Relaxed structures: P63/mmc Tm(0001) on P63mc GaN(0001)B

3 cells of Tm(0001) on 4 of GaN(0001)B, with [01-10] along [11-20]; the film is strained by +3.6% and +3.6% in the plane and −2.4% along its normal. The learned potential PET-MAD placed the film on the substrate, for up to three pairs of terminations. DFT then relaxed up to 6 Å on each side of the interface, with the rest of the substrate held and the rest of the film rigid, and the same atoms of each slab alone.

The interface (36 Ga, 36 N and 15 Tm atoms), relaxed in r2SCAN+rVV10:
87
Lattice="6.3647 0 0 3.1824 5.512 0 0 0 48" pbc="T T F"
Ga 3.228 1.865 6.716
Ga 6.317 1.863 6.718
Ga 4.772 4.534 6.718
N 1.591 0.916 6.994
N 4.772 0.914 7.013
N 3.172 3.68 7.011
N 6.371 3.676 7.012
Ga 4.773 0.88 8.944
Ga 3.151 3.691 8.944
Ga 6.397 3.692 8.944
Ga 1.591 0.917 9.067
N 3.186 1.838 9.613
N 6.36 1.838 9.613
N 4.773 4.587 9.613
N 7.956 4.591 9.637
Ga 3.182 1.837 11.567
Ga 6.365 1.837 11.567
Ga 4.774 4.593 11.567
Ga 7.956 4.593 11.567
N 1.591 0.919 12.206
N 4.774 0.919 12.206
N 3.182 3.675 12.206
N 6.365 3.675 12.206
Ga 1.591 0.919 14.158
Ga 4.774 0.919 14.158
Ga 3.182 3.675 14.158
Ga 6.365 3.675 14.158
N 3.182 1.837 14.797
N 6.365 1.837 14.797
N 4.774 4.593 14.797
N 7.956 4.593 14.797
Ga 3.182 1.837 16.75
Ga 6.365 1.837 16.75
Ga 4.774 4.593 16.75
Ga 7.956 4.593 16.75
N 1.591 0.919 17.389
N 4.774 0.919 17.389
N 3.182 3.675 17.389
N 6.365 3.675 17.389
Ga 1.591 0.919 19.341
Ga 4.774 0.919 19.341
Ga 3.182 3.675 19.341
Ga 6.365 3.675 19.341
N 3.182 1.837 19.98
N 6.365 1.837 19.98
N 4.774 4.593 19.98
N 7.956 4.593 19.98
Ga 3.182 1.837 21.932
Ga 6.365 1.837 21.932
Ga 4.774 4.593 21.932
Ga 7.956 4.593 21.932
N 1.591 0.919 22.571
N 4.774 0.919 22.571
N 3.182 3.675 22.571
N 6.365 3.675 22.571
Ga 1.591 0.92 24.517
Ga 4.777 0.917 24.517
Ga 3.183 3.674 24.521
Ga 6.364 3.672 24.517
N 4.777 4.596 25.149
N 3.185 1.831 25.15
N 6.366 1.837 25.17
N 7.952 4.593 25.15
Ga 3.194 1.825 27.096
Ga 6.366 1.836 27.126
Ga 4.778 4.605 27.094
Ga 7.944 4.588 27.096
N 3.183 3.672 27.663
N 1.602 0.92 27.776
N 4.774 0.906 27.78
N 6.357 3.681 27.776
Ga 3.185 3.674 29.643
Tm 4.857 0.785 29.965
Tm 1.667 1.049 29.959
Tm 6.214 3.676 29.959
Tm 3.208 3.715 32.385
Tm 3.213 0.04 32.863
Tm 6.403 1.878 32.863
Tm 5.34 0.025 35.432
Tm 2.158 1.862 35.432
Tm 5.34 3.7 35.432
Tm 3.217 0.018 38.251
Tm 6.399 1.856 38.251
Tm 3.217 3.693 38.251
Tm 5.34 0.012 40.963
Tm 2.158 1.849 40.963
Tm 5.34 3.687 40.963

The slab of P63mc GaN(0001)B alone (36 Ga and 36 N atoms), relaxed in r2SCAN+rVV10:
72
Lattice="6.3647 0 0 3.1824 5.512 0 0 0 35.84" pbc="T T F"
Ga 3.228 1.865 6.918
Ga 6.317 1.863 6.92
Ga 4.772 4.534 6.919
N 1.591 0.916 7.195
N 4.772 0.914 7.215
N 3.172 3.68 7.212
N 6.371 3.676 7.213
Ga 4.773 0.88 9.146
Ga 3.151 3.691 9.146
Ga 6.397 3.692 9.146
Ga 1.591 0.917 9.269
N 3.186 1.838 9.815
N 6.36 1.838 9.814
N 4.773 4.587 9.814
N 7.956 4.591 9.838
Ga 3.182 1.837 11.768
Ga 6.365 1.837 11.768
Ga 4.774 4.593 11.768
Ga 7.956 4.593 11.768
N 1.591 0.919 12.407
N 4.774 0.919 12.407
N 3.182 3.675 12.407
N 6.365 3.675 12.407
Ga 1.591 0.919 14.36
Ga 4.774 0.919 14.36
Ga 3.182 3.675 14.36
Ga 6.365 3.675 14.36
N 3.182 1.837 14.999
N 6.365 1.837 14.999
N 4.774 4.593 14.999
N 7.956 4.593 14.999
Ga 3.182 1.837 16.951
Ga 6.365 1.837 16.951
Ga 4.774 4.593 16.951
Ga 7.956 4.593 16.951
N 1.591 0.919 17.59
N 4.774 0.919 17.59
N 3.182 3.675 17.59
N 6.365 3.675 17.59
Ga 1.591 0.919 19.542
Ga 4.774 0.919 19.542
Ga 3.182 3.675 19.542
Ga 6.365 3.675 19.542
N 3.182 1.837 20.181
N 6.365 1.837 20.181
N 4.774 4.593 20.181
N 7.956 4.593 20.181
Ga 3.182 1.837 22.134
Ga 6.365 1.837 22.134
Ga 4.774 4.593 22.134
Ga 7.956 4.593 22.134
N 1.591 0.919 22.773
N 4.774 0.919 22.773
N 3.182 3.675 22.773
N 6.365 3.675 22.773
Ga 1.612 0.931 24.736
Ga 4.753 0.931 24.736
Ga 3.182 3.652 24.736
Ga 6.365 3.675 24.69
N 6.365 1.836 25.299
N 4.772 4.595 25.299
N 7.958 4.595 25.299
N 3.183 1.838 25.521
Ga 6.365 1.955 27.223
Ga 4.874 4.537 27.223
Ga 7.855 4.537 27.223
Ga 3.182 1.839 27.626
N 6.365 3.676 27.892
N 1.486 0.86 27.985
N 4.878 0.86 27.985
N 3.182 3.797 27.986
Ga 6.365 0.002 28.941

The strained slab of P63/mmc Tm(0001) alone (15 Tm atoms), relaxed in r2SCAN+rVV10:
15
Lattice="6.3647 0 0 3.1824 5.512 0 0 0 25.6" pbc="T T F"
Tm 5.337 0.026 7.472
Tm 2.154 1.864 7.472
Tm 5.337 3.701 7.472
Tm 3.22 0.016 10.101
Tm 6.403 1.854 10.101
Tm 3.22 3.691 10.101
Tm 5.344 0.014 12.813
Tm 2.162 1.851 12.813
Tm 5.344 3.689 12.813
Tm 3.221 0.008 15.632
Tm 6.403 1.845 15.632
Tm 3.221 3.682 15.632
Tm 5.344 0.002 18.343
Tm 2.162 1.839 18.343
Tm 5.344 3.676 18.343

The interface (36 Ga, 36 N and 15 Tm atoms), relaxed in r2SCAN+rVV10:
87
Lattice="6.3647 0 0 3.1824 5.512 0 0 0 50.4" pbc="T T F"
N 3.184 5.51 7.33
Ga 1.424 0.818 8.431
Ga 4.944 0.817 8.431
Ga 3.183 3.868 8.428
N 3.182 1.832 8.857
Ga 6.364 3.672 9.029
N 6.365 1.86 9.31
N 4.795 4.577 9.31
N 7.934 4.577 9.309
Ga 3.182 1.835 11.003
Ga 6.365 1.818 11.237
Ga 4.758 4.6 11.237
Ga 7.971 4.6 11.236
N 1.62 0.933 11.798
N 4.744 0.933 11.798
N 3.182 3.638 11.798
N 6.364 3.672 11.838
Ga 1.591 0.919 13.761
Ga 4.774 0.919 13.761
Ga 3.182 3.675 13.761
Ga 6.365 3.675 13.761
N 3.182 1.837 14.4
N 6.365 1.837 14.4
N 4.774 4.593 14.4
N 7.956 4.593 14.4
Ga 3.182 1.837 16.353
Ga 6.365 1.837 16.353
Ga 4.774 4.593 16.353
Ga 7.956 4.593 16.353
N 1.591 0.919 16.992
N 4.774 0.919 16.992
N 3.182 3.675 16.992
N 6.365 3.675 16.992
Ga 1.591 0.919 18.944
Ga 4.774 0.919 18.944
Ga 3.182 3.675 18.944
Ga 6.365 3.675 18.944
N 3.182 1.837 19.583
N 6.365 1.837 19.583
N 4.774 4.593 19.583
N 7.956 4.593 19.583
Ga 3.182 1.837 21.535
Ga 6.365 1.837 21.535
Ga 4.774 4.593 21.535
Ga 7.956 4.593 21.535
N 1.591 0.919 22.174
N 4.774 0.919 22.174
N 3.182 3.675 22.174
N 6.365 3.675 22.174
Ga 1.591 0.919 24.127
Ga 4.774 0.919 24.127
Ga 3.182 3.675 24.127
Ga 6.365 3.675 24.127
N 3.182 1.837 24.766
N 6.365 1.837 24.766
N 4.774 4.593 24.766
N 7.956 4.593 24.766
Ga 3.167 1.848 26.706
Ga 6.371 1.854 26.706
Ga 4.771 4.556 26.738
Ga 7.954 4.592 26.703
N 1.583 0.903 27.323
N 4.771 0.938 27.304
N 3.156 3.666 27.379
N 6.386 3.671 27.394
Ga 1.57 0.805 29.227
Ga 4.764 0.902 29.218
Ga 3.02 3.681 29.364
Ga 6.546 3.72 29.383
N 4.754 4.53 29.903
N 3.175 1.753 30.031
N 6.346 1.765 30.089
Tm 4.825 3.358 31.717
Tm 1.659 1.916 31.759
Tm 8.108 5.34 31.767
Tm 2.708 3.557 34.535
Tm 5.895 5.349 34.511
Tm 5.878 1.666 34.597
Tm 1.637 1.668 37.236
Tm 4.819 3.505 37.236
Tm 8.001 5.343 37.236
Tm 5.878 1.662 40.054
Tm 2.695 3.499 40.054
Tm 5.878 5.336 40.054
Tm 1.636 1.655 42.766
Tm 4.818 3.493 42.766
Tm 8.001 5.33 42.766

The slab of P63mc GaN(0001)B alone (36 Ga and 36 N atoms), relaxed in r2SCAN+rVV10:
72
Lattice="6.3647 0 0 3.1824 5.512 0 0 0 35.84" pbc="T T F"
N 3.184 5.51 6.639
Ga 1.424 0.818 7.739
Ga 4.944 0.817 7.74
Ga 3.183 3.868 7.737
N 3.182 1.832 8.166
Ga 6.364 3.672 8.337
N 6.365 1.86 8.618
N 4.795 4.577 8.618
N 7.934 4.577 8.617
Ga 3.182 1.835 10.311
Ga 6.365 1.818 10.545
Ga 4.758 4.6 10.545
Ga 7.971 4.6 10.544
N 1.62 0.933 11.106
N 4.744 0.933 11.106
N 3.182 3.638 11.106
N 6.364 3.672 11.147
Ga 1.591 0.919 13.069
Ga 4.774 0.919 13.069
Ga 3.182 3.675 13.069
Ga 6.365 3.675 13.069
N 3.182 1.837 13.709
N 6.365 1.837 13.709
N 4.774 4.593 13.709
N 7.956 4.593 13.709
Ga 3.182 1.837 15.661
Ga 6.365 1.837 15.661
Ga 4.774 4.593 15.661
Ga 7.956 4.593 15.661
N 1.591 0.919 16.3
N 4.774 0.919 16.3
N 3.182 3.675 16.3
N 6.365 3.675 16.3
Ga 1.591 0.919 18.252
Ga 4.774 0.919 18.252
Ga 3.182 3.675 18.252
Ga 6.365 3.675 18.252
N 3.182 1.837 18.891
N 6.365 1.837 18.891
N 4.774 4.593 18.891
N 7.956 4.593 18.891
Ga 3.182 1.837 20.844
Ga 6.365 1.837 20.844
Ga 4.774 4.593 20.844
Ga 7.956 4.593 20.844
N 1.591 0.919 21.483
N 4.774 0.919 21.483
N 3.182 3.675 21.483
N 6.365 3.675 21.483
Ga 1.591 0.919 23.435
Ga 4.774 0.919 23.435
Ga 3.182 3.675 23.435
Ga 6.365 3.675 23.435
N 3.182 1.837 24.074
N 6.365 1.837 24.074
N 4.774 4.593 24.074
N 7.956 4.593 24.074
Ga 3.162 1.825 26.034
Ga 6.386 1.825 26.034
Ga 4.774 4.617 26.034
Ga 7.956 4.593 26.022
N 1.592 0.919 26.617
N 4.774 0.9 26.655
N 3.167 3.684 26.655
N 6.381 3.684 26.655
Ga 1.591 0.918 28.646
Ga 4.774 1.154 28.602
Ga 3.386 3.556 28.602
Ga 6.161 3.556 28.601
N 3.154 1.82 29.164
N 6.394 1.82 29.164
N 4.774 4.626 29.164
